Relaxed surfaces of La3V2N6 (I4/mmm)

Miller indices refer to the conventional cell with roughly a = 3.9 Å, c = 20.2 Å. A slab's termination, or an adsorbate's site, needn't be the most stable one. Unless it was free, the lattice is the bulk crystal's, which may come from another functional.

A (103) slab (9 La, 18 N and 6 V atoms), relaxed in r2SCAN:
33
Lattice="3.8983 0 0 -1.9492 11.5931 0 0 0 25.5224" pbc="T T F"
La 0 3.226 8.022
N 0 0.739 8.083
V 1.949 0.742 8.626
N 0 8.159 8.635
La 1.949 9.449 9.225
N 1.949 2.486 9.298
N 0 5.13 9.329
V 0 6.921 9.811
N 0 11.287 9.974
N 1.949 7.127 10.31
La 1.949 4.652 10.872
La 0 1.111 11.231
N 1.949 10.203 11.664
N 0 6.084 12.118
V 0 10.379 12.094
N 0 3.271 12.66
La 1.949 7.661 12.761
N 1.949 0.457 12.863
V 0 4.942 13.428
N 0 9.237 13.404
N 1.949 5.118 13.858
La 1.949 2.617 14.291
La 1.949 10.669 14.651
N 1.949 8.194 15.212
N 0 4.034 15.549
V 0 8.4 15.712
N 0 1.242 16.224
N 0 10.191 16.193
La 1.949 5.872 16.297
V 0 2.986 16.896
N 0 7.162 16.888
N 1.949 2.989 17.439
La 1.949 0.502 17.501

A (103) slab with O added as an adsorbate (18 La, 36 N, 1 O and 12 V atoms), relaxed in r2SCAN with the first 34 atoms held:
67
Lattice="7.7967 0 0 -1.9492 11.5931 0 0 0 25.5224" pbc="T T F"
N 0 0.739 6.833
N 3.898 0.739 6.833
La 0 3.226 6.772
La 3.898 3.226 6.772
V 1.949 0.742 7.376
V 5.848 0.742 7.376
N 0 8.159 7.385
N 3.898 8.159 7.385
N 1.949 2.486 8.048
N 5.848 2.486 8.048
La 1.949 9.449 7.975
La 5.848 9.449 7.975
N 0 5.13 8.079
N 3.898 5.13 8.079
V 0 6.921 8.561
V 3.898 6.921 8.561
N 0 11.287 8.724
N 3.898 11.287 8.724
N 1.949 7.127 9.06
N 5.848 7.127 9.06
La 1.949 4.652 9.622
La 5.848 4.652 9.622
La 0 1.111 9.981
La 3.898 1.111 9.981
N 1.949 10.203 10.414
N 5.848 10.203 10.414
V 0 10.379 10.844
V 3.898 10.379 10.844
N 0 6.084 10.868
N 3.898 6.084 10.868
N 0 3.271 11.41
N 3.898 3.271 11.41
La 1.949 7.661 11.511
La 5.848 7.661 11.511
N 1.959 0.454 11.607
N 5.852 0.454 11.605
V 0.045 4.92 12.179
V 3.94 4.923 12.175
N 0.009 9.242 12.156
N 3.904 9.241 12.158
N 1.923 5.116 12.603
N 5.812 5.118 12.606
La 1.978 2.589 13.071
La 5.876 2.593 13.077
La 1.927 10.685 13.4
La 5.824 10.696 13.428
N 1.98 8.183 13.947
N 5.881 8.185 13.947
N -0.039 4.105 14.275
N 3.852 4.1 14.297
V -0.064 8.426 14.462
V 3.831 8.424 14.46
N 3.859 1.338 14.778
N -0.052 1.369 14.762
N -0.031 10.173 14.939
N 3.87 10.168 14.943
La 1.927 5.888 15.071
La 5.831 5.888 15.069
V 0.036 2.95 15.555
V 3.934 2.968 15.578
N -0.011 7.17 15.631
N 3.889 7.165 15.626
N 1.825 2.99 16.15
N 5.716 3 16.139
La 5.678 0.445 16.468
La 2.055 0.451 16.466
O 3.868 0.247 17.585

A (103) slab (18 La, 36 N and 12 V atoms), relaxed in r2SCAN with the first 34 atoms held:
66
Lattice="7.7967 0 0 -1.9492 11.5931 0 0 0 25.5224" pbc="T T F"
N 0 0.739 6.833
N 3.898 0.739 6.833
La 0 3.226 6.772
La 3.898 3.226 6.772
V 1.949 0.742 7.376
V 5.848 0.742 7.376
N 0 8.159 7.385
N 3.898 8.159 7.385
N 1.949 2.486 8.048
N 5.848 2.486 8.048
La 1.949 9.449 7.975
La 5.848 9.449 7.975
N 0 5.13 8.079
N 3.898 5.13 8.079
V 0 6.921 8.561
V 3.898 6.921 8.561
N 0 11.287 8.724
N 3.898 11.287 8.724
N 1.949 7.127 9.06
N 5.848 7.127 9.06
La 1.949 4.652 9.622
La 5.848 4.652 9.622
La 0 1.111 9.981
La 3.898 1.111 9.981
N 1.949 10.203 10.414
N 5.848 10.203 10.414
V 0 10.379 10.844
V 3.898 10.379 10.844
N 0 6.084 10.868
N 3.898 6.084 10.868
N 0 3.271 11.41
N 3.898 3.271 11.41
La 1.949 7.661 11.511
La 5.848 7.661 11.511
N 1.953 0.459 11.613
N 5.852 0.459 11.612
V -0.001 4.942 12.179
V 3.898 4.943 12.179
N 0.01 9.239 12.157
N 3.908 9.239 12.157
N 1.947 5.119 12.607
N 5.846 5.119 12.607
La 1.956 2.619 13.036
La 5.854 2.619 13.037
La 1.93 10.676 13.398
La 5.827 10.675 13.398
N 1.99 8.195 13.963
N 5.888 8.195 13.963
N -0.015 4.035 14.301
N 3.885 4.036 14.301
V -0.065 8.405 14.462
V 3.832 8.404 14.462
N -0.024 10.199 14.94
N 3.874 10.197 14.941
N -0.031 1.241 14.978
N 3.871 1.242 14.977
La 1.937 5.872 15.048
La 5.835 5.872 15.047
V 0.022 2.983 15.648
V 3.922 2.984 15.647
N -0.006 7.162 15.635
N 3.892 7.161 15.635
N 1.872 2.988 16.198
N 5.77 2.989 16.2
La 1.935 0.497 16.255
La 5.833 0.496 16.258
